Relaxed structures: Pnma Ca2GeO4(100) on P63mc ZnO(10-10)

1 cell of Ca2GeO4(100) on 2 of ZnO(10-10), with [001] along [0001]; the film is strained by −0.7% and −4.5% in the plane and +2.7% along its normal. The learned potential PET-MAD placed the film on the substrate, for up to three pairs of terminations. DFT then relaxed up to 6 Å on each side of the interface, with the rest of the substrate held and the rest of the film rigid, and the same atoms of each slab alone.

The interface (16 Ca, 8 Ge, 64 O and 32 Zn atoms), relaxed in r2SCAN+rVV10:
120
Lattice="0 5.2019 0 -6.4641 0 0 0 0 57.6" pbc="T T F"
O -4.851 3.217 6.768
O -1.619 3.217 6.768
Zn -4.855 5.027 7.092
Zn -1.623 5.027 7.092
Zn -3.235 2.608 7.57
Zn -0.003 2.608 7.57
O -3.239 0.644 7.697
O -0.007 0.644 7.697
O -3.233 3.235 9.526
O -0.001 3.235 9.526
Zn -3.233 5.194 9.599
Zn -0.002 5.194 9.599
Zn -4.849 2.624 10.444
Zn -1.617 2.624 10.444
O -4.849 0.644 10.475
O -1.617 0.644 10.475
Zn -4.848 0.002 12.329
Zn -1.616 0.002 12.329
O -4.848 3.228 12.329
O -1.616 3.228 12.329
O -3.232 0.627 13.262
O 0 0.627 13.262
Zn -3.232 2.603 13.262
Zn 0 2.603 13.262
Zn -3.232 0.002 15.129
Zn 0 0.002 15.129
O -3.232 3.228 15.129
O 0 3.228 15.129
O -4.848 0.627 16.061
O -1.616 0.627 16.061
Zn -4.848 2.603 16.061
Zn -1.616 2.603 16.061
Zn -4.848 0.002 17.928
Zn -1.616 0.002 17.928
O -4.848 3.228 17.928
O -1.616 3.228 17.928
O -3.232 0.627 18.86
O 0 0.627 18.86
Zn -3.232 2.603 18.86
Zn 0 2.603 18.86
Zn -3.232 0.002 20.727
Zn 0 0.002 20.727
O -3.232 3.228 20.727
O 0 3.228 20.727
O -4.848 0.627 21.66
O -1.616 0.627 21.66
Zn -4.848 2.603 21.66
Zn -1.616 2.603 21.66
O -4.848 3.209 23.544
O -1.616 3.209 23.544
Zn -4.906 5.181 23.502
Zn -1.56 5.181 23.502
O -3.233 0.661 24.27
O -0.001 0.576 24.512
Zn 0 2.55 24.471
Zn -3.233 2.62 24.509
Zn -3.233 5.177 26.026
O -0.001 3.131 26.339
O -3.233 3.177 26.449
Zn -0.001 5.112 26.443
O -4.744 0.479 27.175
O -1.723 0.479 27.175
Zn -4.919 2.386 27.279
Zn -1.547 2.386 27.279
Ca -3.234 4.554 28.626
O -5.011 3.146 29.14
O -1.456 3.147 29.14
Ge -0.001 3.896 29.865
O -0.001 0.404 30.02
O -3.234 0.159 30.628
Ca -4.873 1.65 31.066
Ca -1.595 1.651 31.062
O -0.002 3.19 31.506
O -3.234 2.883 32.199
Ge -3.232 4.615 32.245
O -4.616 0.214 32.983
O -1.851 0.217 32.983
Ca -0.002 4.248 33.625
Ca -3.239 1.675 34.298
O -5.1 2.809 34.995
O -1.379 2.829 34.999
O -6.455 0.285 35.756
Ge -0.009 2.019 35.772
O -3.232 0.615 36.354
Ca -4.854 4.267 36.884
Ca -1.621 4.269 36.885
O -0.014 2.72 37.413
Ge -3.235 1.316 37.996
O -3.254 3.05 38.013
O -4.607 0.526 38.774
O -1.863 0.507 38.766
Ca -0.003 1.664 39.468
Ca -3.236 4.265 40.129
O -5.095 3.109 40.829
O -1.374 3.128 40.822
O -0.022 0.45 41.584
Ge -0.003 3.918 41.601
O -3.246 0.12 42.184
Ca -4.852 1.671 42.712
Ca -1.621 1.669 42.712
O -6.462 3.218 43.242
O -3.221 2.887 43.841
Ge -3.243 4.621 43.825
O -4.614 0.23 44.598
O -1.87 0.209 44.601
Ca -0.009 4.275 45.297
Ca -3.233 1.651 45.969
O -5.089 2.817 46.627
O -1.377 2.815 46.627
O -0.001 0.282 47.404
Ge 0 2.011 47.365
O -3.233 0.577 48.025
Ca -4.812 4.251 48.532
Ca -1.649 4.253 48.535
O 0 2.755 49.001
O -3.229 2.993 49.602
Ge -3.232 1.269 49.683
O -4.694 0.563 50.381
O -1.77 0.563 50.382
Ca 0 1.675 50.836

The strained slab of Pnma Ca2GeO4(100) alone (16 Ca, 8 Ge and 32 O atoms), relaxed in r2SCAN+rVV10:
56
Lattice="0 5.2019 0 -6.4641 0 0 0 0 35.84" pbc="T T F"
Ca -3.234 4.259 6.888
O -5.01 3.163 7.334
O -1.458 3.163 7.334
Ge -0.002 3.87 8.042
O -0.002 0.392 8.125
O -3.234 0.15 8.713
Ca -4.883 1.648 9.185
Ca -1.585 1.648 9.185
O -0.002 3.171 9.696
O -3.234 2.88 10.309
Ge -3.234 4.611 10.352
O -4.612 0.212 11.091
O -1.857 0.214 11.092
Ca -0.003 4.25 11.753
Ca -3.241 1.672 12.422
O -5.102 2.806 13.119
O -1.381 2.826 13.122
O -6.457 0.283 13.88
Ge -0.01 2.017 13.896
O -3.234 0.613 14.477
Ca -4.855 4.265 15.008
Ca -1.623 4.267 15.008
O -0.016 2.718 15.537
Ge -3.237 1.313 16.119
O -3.255 3.047 16.136
O -4.609 0.524 16.897
O -1.864 0.504 16.89
Ca -0.005 1.661 17.592
Ca -3.237 4.263 18.252
O -1.376 3.125 18.946
O -5.096 3.107 18.952
O -0.023 0.448 19.707
Ge -0.005 3.915 19.724
O -3.247 0.117 20.307
Ca -4.854 1.669 20.835
Ca -1.622 1.667 20.836
O 0 3.215 21.366
Ge -3.245 4.619 21.949
O -3.223 2.885 21.965
O -4.615 0.228 22.721
O -1.872 0.206 22.724
Ca -0.011 4.273 23.421
Ca -3.235 1.649 24.092
O -5.09 2.814 24.75
O -1.379 2.812 24.75
O -0.002 0.279 25.527
Ge -0.002 2.009 25.489
O -3.235 0.575 26.149
Ca -4.814 4.248 26.656
Ca -1.651 4.25 26.658
O -0.002 2.753 27.124
O -3.231 2.99 27.726
Ge -3.234 1.267 27.807
O -4.696 0.56 28.505
O -1.772 0.56 28.505
Ca -0.002 1.672 28.96
